Relaxed point defects in BeGeN2 (I-42d)

Each is one defect in a periodic cell, named by the atoms that it adds and removes. Nearby atoms may have rearranged, and its site needn't be the most stable one. Unless it was free, the lattice is the bulk crystal's, which may come from another functional.

One N vacancy (Be24Ge24N47, charge +3), loosely relaxed in r2SCAN:
95
Lattice="-6.2659 -6.2659 -4.2145 6.2659 -6.2659 -4.2145 4.1772 -4.1772 8.4291" pbc="T T T"
Be -0.232 -10.216 -6.078
N -1.038 -11.406 -5.284
N 1.025 -9.496 -5.261
Ge -0.01 -12.516 -4.191
Be 2.072 -10.448 -4.185
Ge 4.15 -8.392 -4.223
Ge -0.005 -8.32 -4.179
N 3.053 -13.588 -3.153
N 1.139 -11.491 -3.159
N -1.134 -9.398 -3.159
N 3.038 -9.415 -3.155
N -3.053 -7.295 -3.209
N 1.148 -7.303 -3.153
N 5.316 -7.307 -3.189
N -1.131 -5.225 -3.163
N 3.04 -5.224 -3.162
Be 2.093 -12.537 -2.095
Ge 0.009 -10.445 -2.1
Ge 4.174 -10.444 -2.09
Be -2.037 -8.401 -2.07
Be 2.092 -8.356 -2.101
Be 6.255 -8.375 -2.134
Ge 0.014 -6.257 -2.103
Ge 4.166 -6.27 -2.125
Be -2.055 -4.201 -2.102
Be 2.089 -4.181 -2.112
Ge -3.973 -6.464 -1.913
N 1.057 -13.49 -1.052
N -3.127 -9.307 -1.05
N 1.05 -9.308 -1.054
N 5.232 -9.305 -1.065
N -1.039 -7.399 -1.055
N 3.148 -7.4 -1.06
N 7.276 -7.395 -1.07
N 1.049 -5.125 -1.052
N -1.044 -3.237 -1.056
N 3.129 -3.214 -1.054
N 3.138 -11.591 -1.048
N -3.119 -5.13 -1.033
Be 4.165 -12.517 0.025
Ge -2.076 -10.455 -0.006
Ge 2.09 -10.449 -0.01
Ge 6.266 -10.438 -0.007
Be 0.018 -8.362 -0.004
Be 4.195 -8.352 -0.017
Ge 2.103 -6.258 -0.016
Be 0.011 -4.179 -0.004
Be 4.152 -4.163 0.021
Ge 2.057 -2.11 -0.017
Ge -2.033 -6.287 0.053
N 0.948 -11.482 1.047
N 5.133 -11.49 1.044
N 3.244 -9.415 1.033
N 0.966 -7.305 1.048
N 5.136 -7.312 1.048
N 3.227 -13.586 1.08
N -0.95 -9.402 1.052
N 7.402 -9.402 1.053
N -0.939 -5.212 1.071
N 3.229 -5.22 1.051
N 0.954 -3.135 1.057
Ge 2.149 -8.342 2.046
Ge 2.064 -12.498 2.115
Ge 6.232 -12.514 2.121
Be 8.327 -10.465 2.088
Be -0.013 -10.448 2.079
Be 4.187 -10.441 2.102
Ge -2.091 -8.387 2.1
Ge 6.268 -8.352 2.109
Be 4.189 -6.26 2.101
Be 0.051 -6.224 2.067
Ge 2.098 -4.178 2.102
N 1.061 -9.5 3.139
N -1.065 -11.397 3.151
N 3.138 -11.39 3.162
N 7.305 -11.412 3.158
N 5.228 -9.496 3.151
N 9.401 -9.489 3.178
N -1.074 -7.233 3.181
N 3.138 -7.226 3.159
N 1.054 -5.316 3.161
N 5.226 -5.315 3.156
Ge 0.214 -8.165 4.021
Be 2.124 -10.426 4.206
Be 6.265 -10.44 4.213
Ge 4.19 -8.369 4.204
Ge 8.339 -8.354 4.229
Be 6.269 -6.27 4.205
Be 2.139 -6.226 4.176
Be 2.122 -2.142 4.262
N 1.128 -7.328 5.317
N 5.322 -7.321 5.256
N 3.041 -5.226 5.265
Ge 4.169 -6.307 6.285
Be 3.944 -4.416 8.184

One N vacancy (Be24Ge24N47, charge -3), loosely relaxed in r2SCAN:
95
Lattice="-6.2659 -6.2659 -4.2145 6.2659 -6.2659 -4.2145 4.1772 -4.1772 8.4291" pbc="T T T"
Be 0.078 -10.387 -6.21
N -1.056 -11.388 -5.255
N 1.053 -9.441 -5.2
Ge 0.047 -12.548 -4.255
Be 2.106 -10.472 -4.245
Be -2.091 -10.427 -4.207
Ge 4.178 -8.364 -4.224
Ge -4.159 -8.274 -4.16
Ge 0.002 -8.316 -4.187
Be 2.1 -6.28 -4.223
Be -2.13 -6.247 -4.193
N 3.046 -13.591 -3.166
N 1.15 -11.502 -3.157
N -1.126 -9.395 -3.153
N 3.048 -9.405 -3.154
N 5.333 -7.304 -3.178
N -1.113 -5.222 -3.163
N 3.052 -5.226 -3.162
N -2.993 -7.296 -3.124
N 1.145 -7.283 -3.13
Ge -4.533 -6.147 -2.231
Be 2.1 -12.546 -2.115
Ge 4.182 -10.467 -2.117
Ge 0.016 -10.449 -2.121
Be 2.101 -8.354 -2.106
Be 6.289 -8.364 -2.085
Be -2.095 -8.32 -2.101
Ge 4.204 -6.261 -2.115
Ge -0.003 -6.248 -2.085
Be -2.131 -4.199 -2.134
Be 2.104 -4.171 -2.098
N 1.064 -13.505 -1.053
N 3.12 -11.579 -1.054
N 1.052 -9.304 -1.058
N 5.213 -9.33 -1.055
N 3.154 -7.396 -1.056
N -3.141 -5.14 -1.084
N -1.037 -3.231 -1.057
N -3.108 -9.318 -1.044
N 7.289 -7.531 -0.97
N -1.027 -7.401 -1.04
N 1.065 -5.121 -1.042
N 3.124 -3.208 -1.035
Ge 2.119 -14.635 0.007
Be 0.019 -12.54 -0.006
Be 4.202 -12.538 -0.023
Ge 6.273 -10.457 -0.004
Ge -2.068 -10.443 0.01
Ge 2.098 -10.434 0.003
Be 4.188 -8.359 0.005
Be 0.007 -8.344 0.001
Ge -2.131 -6.253 -0.048
Ge 2.11 -6.264 0.007
Be 0.006 -4.168 0.002
N 0.962 -11.489 1.044
N -0.932 -9.392 1.049
N 3.229 -9.386 1.049
N 0.974 -7.306 1.046
N -0.952 -5.211 1.023
N 3.247 -13.594 1.072
N 5.139 -11.495 1.051
N 7.412 -9.437 1.075
N 5.145 -7.306 1.058
N 3.24 -5.217 1.063
N 0.967 -3.132 1.05
Ge 6.279 -12.61 2.056
Ge 2.09 -12.536 2.116
Be 4.185 -10.452 2.095
Be 8.355 -10.472 2.111
Be 0.024 -10.42 2.131
Ge 6.28 -8.365 2.097
Ge -2.047 -8.332 2.125
Be -0.008 -6.254 2.086
Be 4.194 -6.273 2.107
Ge 2.101 -4.162 2.112
Ge 2.059 -8.368 2.152
N -1.029 -11.447 3.091
N 7.302 -11.421 3.149
N 5.233 -9.505 3.149
N 3.153 -7.216 3.147
N -1.056 -7.109 3.076
N 1.059 -5.304 3.148
N 3.139 -11.39 3.154
N 1.047 -9.483 3.175
N 9.41 -9.505 3.155
N 5.243 -5.314 3.163
Be -2.008 -10.517 4.11
Ge 4.178 -8.372 4.195
Be 2.08 -6.299 4.207
Be 2.092 -2.103 4.226
Ge -0.327 -8.462 4.338
N 1.179 -7.323 5.23
N 5.329 -7.34 5.238
N 3.057 -5.231 5.26
Ge 4.183 -6.307 6.293

One N vacancy (Be24Ge24N47, charge +1), loosely relaxed in r2SCAN:
95
Lattice="-6.2659 -6.2659 -4.2145 6.2659 -6.2659 -4.2145 4.1772 -4.1772 8.4291" pbc="T T T"
Be -0.179 -10.248 -6.113
N -1.035 -11.397 -5.279
N 1.037 -9.485 -5.262
Ge 0.023 -12.526 -4.221
Be 2.096 -10.449 -4.206
Ge 4.163 -8.382 -4.225
Ge 0.005 -8.329 -4.186
N 3.053 -13.582 -3.156
N 1.145 -11.485 -3.159
N -1.13 -9.397 -3.161
N 3.05 -9.406 -3.152
N -3.034 -7.305 -3.177
N 1.151 -7.303 -3.154
N 5.319 -7.297 -3.188
N -1.123 -5.225 -3.163
N 3.045 -5.224 -3.161
Ge -4.155 -6.166 -2.198
Be 2.103 -12.534 -2.104
Ge 4.191 -10.452 -2.101
Ge 0.005 -10.444 -2.104
Be 2.097 -8.356 -2.1
Be -2.09 -8.349 -2.099
Be 6.283 -8.345 -2.122
Ge 0.007 -6.262 -2.1
Ge 4.174 -6.265 -2.115
Be -2.07 -4.178 -2.1
Be 2.09 -4.181 -2.103
N 1.062 -13.49 -1.051
N -3.13 -9.31 -1.06
N 1.054 -9.311 -1.055
N 5.236 -9.299 -1.063
N -1.041 -7.401 -1.056
N 3.148 -7.398 -1.056
N 7.326 -7.332 -1.126
N -3.12 -5.113 -1.051
N 3.132 -3.216 -1.052
N 3.15 -11.589 -1.044
N 1.053 -5.134 -1.047
N -1.031 -3.232 -1.049
Be 0.007 -12.534 -0.008
Be 4.196 -12.544 0.014
Ge 2.103 -10.441 -0.002
Ge 6.272 -10.441 -0.009
Be 0.005 -8.359 -0.002
Be 4.189 -8.351 -0.002
Be -4.153 -8.337 -0.027
Ge -2.089 -6.273 -0.004
Ge 2.092 -6.274 0.005
Be 0.011 -4.191 0.011
Be 4.161 -4.166 0.021
Ge 2.087 -2.092 0.009
N 0.958 -11.487 1.045
N 5.14 -11.487 1.049
N 7.409 -9.384 1.033
N 5.151 -7.304 1.041
N 3.23 -13.589 1.08
N -0.951 -9.408 1.051
N 3.231 -9.396 1.055
N 0.956 -7.321 1.058
N -0.95 -5.244 1.068
N 3.226 -5.224 1.053
N 0.957 -3.137 1.055
Ge 2.074 -12.506 2.118
Ge 6.269 -12.535 2.093
Be 8.341 -10.454 2.078
Be 0.004 -10.444 2.096
Be 4.19 -10.439 2.099
Ge -2.071 -8.362 2.108
Ge 2.086 -8.361 2.113
Ge 6.278 -8.35 2.1
Be 0.018 -6.296 2.132
Be 4.186 -6.268 2.102
Ge 2.09 -4.184 2.109
N -1.058 -11.406 3.152
N 3.151 -11.397 3.158
N 7.312 -11.407 3.154
N 1.053 -9.517 3.16
N 5.237 -9.49 3.151
N 9.404 -9.491 3.166
N -1.034 -7.296 3.232
N 3.14 -7.228 3.157
N 1.047 -5.32 3.162
N 5.226 -5.315 3.159
Be 2.108 -10.452 4.205
Be 6.269 -10.443 4.208
Ge 4.186 -8.366 4.203
Ge 8.352 -8.358 4.224
Be 2.086 -6.281 4.2
Ge 4.178 -4.181 4.208
Ge 0.018 -8.462 4.303
N 1.143 -7.325 5.28
N 5.324 -7.322 5.258
N 3.044 -5.231 5.264
Ge 4.177 -6.299 6.293
Be 3.996 -4.373 8.217

One N vacancy (Be24Ge24N47, charge -1), loosely relaxed in r2SCAN:
95
Lattice="-6.2659 -6.2659 -4.2145 6.2659 -6.2659 -4.2145 4.1772 -4.1772 8.4291" pbc="T T T"
Be -0.054 -10.337 -6.22
N -1.011 -11.412 -5.281
N 1.05 -9.483 -5.271
Be 2.099 -10.474 -4.24
Be -2.077 -10.442 -4.211
Ge 4.175 -8.379 -4.218
Ge -4.149 -8.339 -4.186
Ge 0.005 -8.341 -4.208
Be -2.122 -6.252 -4.197
Be 2.096 -6.274 -4.216
N 3.044 -13.586 -3.162
N 1.142 -11.5 -3.165
N -1.119 -9.406 -3.166
N 3.041 -9.409 -3.162
N 1.143 -7.308 -3.156
N 5.328 -7.315 -3.17
N -1.125 -5.222 -3.161
N 3.058 -5.226 -3.162
N -3.013 -7.323 -3.141
Ge -4.365 -6.264 -2.176
Be 2.098 -12.54 -2.113
Ge 0.014 -10.452 -2.116
Ge 4.181 -10.463 -2.117
Be 2.097 -8.36 -2.111
Be 6.289 -8.377 -2.075
Be -2.089 -8.341 -2.102
Ge -0.001 -6.262 -2.103
Ge 4.193 -6.274 -2.113
Be -2.126 -4.191 -2.13
Be 2.1 -4.178 -2.105
N 1.059 -13.499 -1.052
N 3.12 -11.573 -1.054
N 1.047 -9.305 -1.059
N 5.213 -9.329 -1.052
N -1.035 -7.4 -1.053
N 3.151 -7.402 -1.059
N -3.158 -5.147 -1.083
N 1.062 -5.132 -1.06
N -1.037 -3.228 -1.06
N 3.143 -3.224 -1.054
N -3.108 -9.321 -1.045
N 7.305 -7.53 -0.955
Ge 2.104 -14.626 0.002
Be 0.013 -12.535 -0.001
Be 4.199 -12.52 -0.034
Ge 6.276 -10.451 -0.002
Ge -2.066 -10.442 0.008
Ge 2.093 -10.43 0.002
Be 4.181 -8.365 0.01
Be 0.006 -8.343 -0.002
Ge -2.123 -6.262 -0.039
Ge 2.105 -6.267 -0.003
Ge 6.301 -6.312 -0.005
Be 0.006 -4.175 -0.01
N 0.97 -7.302 1.04
N -0.96 -5.202 1.008
N 3.243 -5.222 1.049
N 0.969 -3.14 1.05
N 3.238 -13.583 1.061
N 0.957 -11.484 1.05
N 5.136 -11.486 1.054
N -0.937 -9.392 1.056
N 3.218 -9.39 1.063
N 7.41 -9.437 1.089
N 5.135 -7.317 1.065
Ge 2.087 -12.518 2.109
Ge 6.289 -12.549 2.078
Be 8.364 -10.462 2.114
Be 0.017 -10.417 2.128
Be 4.181 -10.441 2.105
Ge 2.061 -8.353 2.139
Ge 6.274 -8.369 2.11
Ge -2.047 -8.313 2.11
Be 4.188 -6.275 2.11
Be 0.001 -6.238 2.067
Ge 2.109 -4.171 2.109
N -1.041 -7.098 3.063
N 1.061 -5.298 3.147
N -1.032 -11.408 3.16
N 3.139 -11.395 3.159
N 7.316 -11.408 3.168
N 1.031 -9.474 3.178
N 5.228 -9.495 3.168
N 9.439 -9.485 3.175
N 3.144 -7.216 3.159
N 5.239 -5.316 3.163
Ge 4.175 -8.358 4.213
Be 2.086 -6.276 4.208
Be 2.099 -2.116 4.242
Ge -0.175 -8.36 4.273
N 1.162 -7.294 5.245
N 5.326 -7.317 5.263
N 3.064 -5.22 5.272
Ge 4.185 -6.283 6.314
Be 4.132 -4.292 8.331

One N vacancy (Be24Ge24N47, charge +2, atomic moments summing to 0.6 μB), loosely relaxed in r2SCAN:
95
Lattice="-6.2659 -6.2659 -4.2145 6.2659 -6.2659 -4.2145 4.1772 -4.1772 8.4291" pbc="T T T"
Be -0.203 -10.235 -6.097
N -1.037 -11.401 -5.279
N 1.035 -9.492 -5.263
Ge 0.008 -12.521 -4.206
Be 2.088 -10.445 -4.193
Ge 4.158 -8.384 -4.223
Ge 0.002 -8.327 -4.184
N 3.052 -13.585 -3.154
N 1.142 -11.486 -3.159
N -1.135 -9.395 -3.16
N 3.046 -9.408 -3.152
N -3.039 -7.302 -3.196
N 1.149 -7.304 -3.153
N 5.318 -7.3 -3.187
N -1.128 -5.225 -3.164
N 3.042 -5.223 -3.162
Be 2.099 -12.535 -2.098
Ge 0.006 -10.444 -2.1
Ge 4.185 -10.449 -2.096
Be -2.068 -8.372 -2.079
Be 2.096 -8.355 -2.1
Be 6.271 -8.358 -2.127
Ge -4.08 -6.279 -2.08
Ge 0.01 -6.259 -2.103
Ge 4.169 -6.266 -2.118
Be -2.058 -4.183 -2.097
Be 2.088 -4.182 -2.107
N 1.059 -13.49 -1.052
N -3.13 -9.31 -1.056
N 1.051 -9.309 -1.054
N 5.234 -9.301 -1.062
N -1.041 -7.401 -1.058
N 3.148 -7.399 -1.057
N 7.307 -7.355 -1.103
N 3.131 -3.216 -1.054
N 3.146 -11.59 -1.046
N -3.112 -5.11 -1.038
N 1.051 -5.131 -1.049
N -1.034 -3.232 -1.048
Be 0.006 -12.535 -0.009
Be 4.184 -12.533 0.019
Ge 2.099 -10.443 -0.007
Ge 6.27 -10.439 -0.008
Be -4.146 -8.366 0.005
Be 0.011 -8.36 -0.004
Be 4.19 -8.351 -0.007
Ge -2.069 -6.283 0.018
Ge 2.097 -6.267 -0.004
Be 0.012 -4.188 0.005
Be 4.155 -4.166 0.021
Ge 2.073 -2.104 -0.004
N 0.956 -11.486 1.044
N 5.137 -11.487 1.046
N 3.232 -9.403 1.049
N 7.405 -9.389 1.039
N 5.145 -7.308 1.044
N 3.23 -13.59 1.078
N -0.952 -9.407 1.051
N 0.958 -7.314 1.052
N -0.948 -5.234 1.069
N 3.227 -5.223 1.052
N 0.955 -3.136 1.057
Ge 2.071 -12.505 2.115
Ge 6.253 -12.521 2.108
Be 8.334 -10.457 2.081
Be -0.001 -10.45 2.086
Be 4.189 -10.438 2.1
Ge -2.08 -8.373 2.102
Ge 6.273 -8.35 2.104
Ge 2.108 -8.348 2.087
Be 0.035 -6.267 2.103
Be 4.187 -6.265 2.1
Ge 2.093 -4.182 2.105
N 1.062 -9.519 3.146
N -1.059 -11.401 3.152
N 3.148 -11.396 3.156
N 7.309 -11.407 3.156
N 5.233 -9.491 3.151
N 9.402 -9.49 3.169
N -1.049 -7.273 3.212
N 3.138 -7.227 3.159
N 1.049 -5.318 3.161
N 5.225 -5.315 3.158
Be 2.12 -10.445 4.201
Be 6.266 -10.441 4.21
Ge 4.187 -8.366 4.204
Ge 8.345 -8.356 4.225
Ge 0.098 -8.348 4.189
Be 2.106 -6.258 4.182
Ge 4.181 -4.186 4.208
N 1.141 -7.325 5.301
N 5.323 -7.32 5.257
N 3.038 -5.232 5.264
Ge 4.174 -6.302 6.29
Be 3.972 -4.392 8.202

One N vacancy (Be24Ge24N47, charge -2, atomic moments summing to 0.5 μB), loosely relaxed in r2SCAN:
95
Lattice="-6.2659 -6.2659 -4.2145 6.2659 -6.2659 -4.2145 4.1772 -4.1772 8.4291" pbc="T T T"
Be 0.025 -10.378 -6.208
N -1.04 -11.397 -5.26
N 1.052 -9.456 -5.227
Ge 0.04 -12.563 -4.236
Be 2.103 -10.471 -4.241
Be -2.086 -10.433 -4.207
Ge 4.179 -8.37 -4.22
Ge -4.154 -8.304 -4.173
Ge 0.005 -8.324 -4.193
Be 2.099 -6.275 -4.219
Be -2.129 -6.248 -4.194
N 3.045 -13.589 -3.163
N 1.145 -11.499 -3.158
N -1.125 -9.395 -3.157
N 3.045 -9.405 -3.156
N 5.334 -7.306 -3.177
N -1.121 -5.221 -3.163
N 3.057 -5.225 -3.162
N -3.016 -7.297 -3.126
N 1.146 -7.291 -3.139
Ge -4.465 -6.184 -2.205
Be 2.1 -12.543 -2.114
Ge 4.183 -10.467 -2.118
Ge 0.013 -10.448 -2.118
Be 2.099 -8.355 -2.106
Be 6.288 -8.368 -2.081
Be -2.097 -8.324 -2.1
Ge -0.003 -6.253 -2.094
Ge 4.203 -6.265 -2.114
Be -2.133 -4.197 -2.133
Be 2.103 -4.174 -2.102
N 1.064 -13.503 -1.051
N 3.121 -11.577 -1.052
N 1.05 -9.305 -1.058
N 5.213 -9.329 -1.055
N 3.154 -7.397 -1.059
N -3.15 -5.144 -1.082
N 1.063 -5.125 -1.051
N -1.04 -3.229 -1.062
N -3.11 -9.319 -1.045
N 7.298 -7.528 -0.963
N -1.031 -7.4 -1.046
N 3.133 -3.214 -1.044
Ge 2.118 -14.632 0.005
Be 0.017 -12.539 -0.005
Be 4.201 -12.534 -0.027
Ge 6.274 -10.453 -0.002
Ge -2.069 -10.443 0.009
Ge 2.096 -10.433 0.004
Be 4.186 -8.361 0.006
Be 0.007 -8.345 -0.001
Ge -2.129 -6.257 -0.043
Ge 2.108 -6.264 0.002
Be 0.005 -4.17 -0.006
N 0.963 -11.491 1.046
N 0.972 -7.302 1.041
N -0.955 -5.208 1.015
N 0.967 -3.134 1.048
N 3.251 -13.596 1.073
N 5.137 -11.492 1.053
N -0.936 -9.393 1.052
N 3.227 -9.388 1.053
N 7.412 -9.439 1.082
N 5.139 -7.312 1.063
N 3.239 -5.218 1.058
Ge 6.284 -12.579 2.07
Ge 2.094 -12.531 2.113
Be 8.361 -10.469 2.112
Be 0.023 -10.422 2.125
Be 4.182 -10.448 2.101
Ge 2.063 -8.359 2.139
Ge 6.278 -8.366 2.103
Ge -2.048 -8.323 2.118
Be 4.19 -6.273 2.109
Be -0.004 -6.247 2.077
Ge 2.102 -4.164 2.109
N -1.029 -11.432 3.116
N -1.045 -7.108 3.072
N 1.059 -5.301 3.147
N 3.138 -11.391 3.159
N 7.31 -11.415 3.158
N 1.046 -9.478 3.167
N 5.231 -9.5 3.157
N 9.426 -9.5 3.164
N 3.148 -7.217 3.153
N 5.24 -5.315 3.163
Ge 4.176 -8.367 4.203
Be 2.078 -6.292 4.207
Be 2.095 -2.109 4.234
Ge -0.248 -8.432 4.298
N 1.155 -7.317 5.232
N 5.328 -7.331 5.247
N 3.057 -5.23 5.263
Ge 4.185 -6.297 6.3
Be 4.207 -4.268 8.329

One Ge vacancy (Be24Ge23N48, charge -4), loosely relaxed in r2SCAN:
95
Lattice="-6.2659 -6.2659 -4.2145 6.2659 -6.2659 -4.2145 4.1772 -4.1772 8.4291" pbc="T T T"
Be -0.002 -12.52 -8.408
N 0.951 -11.491 -7.367
Be -0.035 -10.473 -6.278
N -1.087 -11.25 -5.318
N 1.056 -9.476 -5.269
Be -2.041 -10.479 -4.249
Be 2.06 -10.491 -4.181
Ge -0.007 -8.386 -4.209
Ge -4.178 -8.336 -4.194
Ge 4.2 -8.32 -4.185
Be -2.102 -6.282 -4.203
N 3.063 -13.592 -3.161
N -1.134 -9.408 -3.151
N 3.072 -9.366 -3.16
N -3.041 -7.29 -3.161
N 1.129 -7.32 -3.167
N 5.336 -7.288 -3.153
N -1.13 -5.224 -3.163
N 3.04 -5.244 -3.165
N 1.286 -11.447 -3.115
Be 2.06 -12.505 -2.153
Ge 0.053 -10.559 -2.22
Ge 4.167 -10.437 -2.102
Be -2.085 -8.366 -2.119
Be 2.094 -8.353 -2.099
Be 6.298 -8.318 -2.055
Ge 0 -6.278 -2.115
Be -2.101 -4.191 -2.101
Be 2.099 -4.191 -2.117
Ge -4.284 -6.317 -1.999
Ge 4.285 -6.211 -2.004
N 1.041 -13.488 -1.064
N -3.099 -9.338 -1.059
N 1.02 -9.31 -1.056
N 5.215 -9.319 -1.055
N 7.361 -7.548 -1.101
N -1.046 -7.399 -1.052
N 3.135 -7.397 -1.066
N -3.13 -5.134 -1.067
N 1.04 -5.145 -1.061
N -1.047 -3.217 -1.052
N 3.094 -3.197 -1.062
N 3.167 -11.581 -1.027
Be 4.178 -12.521 0.002
Ge -2.054 -10.464 -0.03
Ge 2.062 -10.453 -0.025
Ge 6.266 -10.413 0.007
Be 0.009 -8.37 -0.018
Be 4.209 -8.309 0.031
Be 8.311 -8.326 -0.033
Ge -2.112 -6.266 -0.007
Ge 2.115 -6.269 -0.007
Be 0.004 -4.187 -0.008
N 3.219 -13.545 1.01
N 0.944 -3.165 1.016
N 0.937 -11.5 1.05
N 5.146 -11.487 1.058
N -0.947 -9.407 1.055
N 3.188 -9.44 1.058
N 7.404 -9.397 1.065
N 4.983 -7.363 1.105
N 0.959 -7.307 1.053
N -0.963 -5.227 1.051
N 3.208 -5.215 1.055
Ge 6.217 -8.248 2.001
Ge 2.083 -12.549 2.101
Ge 6.268 -12.526 2.125
Be -0.001 -10.451 2.105
Be 4.183 -10.44 2.112
Be 8.347 -10.421 2.103
Ge -2.087 -8.358 2.105
Ge 2.098 -8.36 2.103
Be 0.004 -6.265 2.109
Be 4.209 -6.302 2.055
Ge 2.089 -4.165 2.098
N 5.238 -5.337 3.149
N -1.057 -11.389 3.161
N 3.131 -11.413 3.161
N 7.33 -11.393 3.159
N 1.041 -9.494 3.161
N 5.24 -9.499 3.159
N 9.401 -9.485 3.162
N -1.028 -7.231 3.165
N 3.089 -7.224 3.2
N 1.039 -5.3 3.166
Be 6.274 -10.426 4.214
Ge -0.002 -8.378 4.24
Ge 4.188 -8.369 4.185
Ge 8.325 -8.359 4.213
Be 2.079 -6.268 4.221
Be 6.269 -6.279 4.187
N 1.13 -7.309 5.278
N 5.304 -7.317 5.26
N 3.052 -5.218 5.263
Ge 4.179 -6.269 6.318

One Ge vacancy (Be24Ge23N48, charge -3, atomic moments summing to 0.7 μB), loosely relaxed in r2SCAN:
95
Lattice="-6.2659 -6.2659 -4.2145 6.2659 -6.2659 -4.2145 4.1772 -4.1772 8.4291" pbc="T T T"
Be -0.001 -12.523 -8.404
N 0.95 -11.492 -7.356
Be -0.02 -10.469 -6.272
N -1.099 -11.253 -5.302
N 1.058 -9.475 -5.269
Be -2.061 -10.463 -4.23
Be 2.074 -10.473 -4.197
Ge -0.005 -8.376 -4.212
Ge -4.181 -8.336 -4.192
Ge 4.199 -8.325 -4.188
Be -2.103 -6.276 -4.201
N 3.063 -13.594 -3.162
N -1.137 -9.399 -3.155
N 3.07 -9.371 -3.16
N -3.049 -7.291 -3.151
N 1.13 -7.312 -3.17
N -1.129 -5.222 -3.165
N 3.049 -5.238 -3.157
N 1.281 -11.436 -3.13
N 5.333 -7.292 -3.143
Be 2.063 -12.521 -2.161
Ge 0.038 -10.536 -2.213
Ge 4.17 -10.442 -2.105
Be -2.087 -8.362 -2.114
Be 2.091 -8.354 -2.107
Ge 0 -6.273 -2.114
Be -2.095 -4.187 -2.103
Be 2.097 -4.187 -2.112
Be 6.286 -8.322 -2.047
Ge -4.267 -6.305 -2.003
Ge 4.264 -6.228 -2.014
N 1.041 -13.487 -1.072
N -3.103 -9.336 -1.059
N 1.023 -9.318 -1.067
N 5.212 -9.321 -1.054
N 7.365 -7.54 -1.081
N -1.043 -7.4 -1.054
N 3.128 -7.4 -1.065
N -3.125 -5.131 -1.063
N 1.04 -5.141 -1.058
N 3.098 -3.199 -1.058
N 3.155 -11.584 -1.038
N -1.045 -3.216 -1.049
Be 4.176 -12.529 0.002
Ge -2.058 -10.464 -0.03
Ge 2.065 -10.453 -0.023
Ge 6.266 -10.422 0.005
Be 0.005 -8.373 -0.02
Be 4.196 -8.325 0.014
Be 8.326 -8.339 -0.019
Ge -2.104 -6.268 -0.005
Ge 2.105 -6.271 -0.004
Be 0.003 -4.183 -0.003
N 3.215 -13.556 1.025
N 0.938 -11.5 1.047
N 0.946 -3.155 1.032
N 5.142 -11.489 1.056
N -0.948 -9.411 1.053
N 3.192 -9.434 1.055
N 7.406 -9.403 1.062
N 4.989 -7.366 1.083
N 0.955 -7.313 1.051
N -0.959 -5.228 1.052
N 3.206 -5.214 1.053
Ge 6.231 -8.267 2.006
Be 4.205 -6.288 2.047
Ge 2.081 -12.542 2.104
Ge 6.272 -12.525 2.121
Be -0.001 -10.451 2.106
Be 4.181 -10.44 2.108
Be 8.352 -10.428 2.104
Ge -2.084 -8.36 2.106
Ge 2.092 -8.363 2.103
Be 0.002 -6.269 2.11
Ge 2.087 -4.169 2.104
N 5.238 -5.335 3.138
N -1.055 -11.39 3.163
N 3.13 -11.407 3.163
N 7.33 -11.392 3.161
N 1.037 -9.494 3.164
N 5.241 -9.489 3.151
N 9.404 -9.488 3.164
N -1.031 -7.234 3.168
N 3.101 -7.226 3.183
N 1.04 -5.306 3.166
Be 6.278 -10.426 4.212
Ge -0.002 -8.375 4.243
Ge 4.187 -8.365 4.188
Ge 8.332 -8.358 4.208
Be 2.086 -6.269 4.216
Be 6.268 -6.278 4.184
N 1.134 -7.308 5.276
N 5.308 -7.316 5.259
N 3.056 -5.221 5.262
Ge 4.181 -6.271 6.32
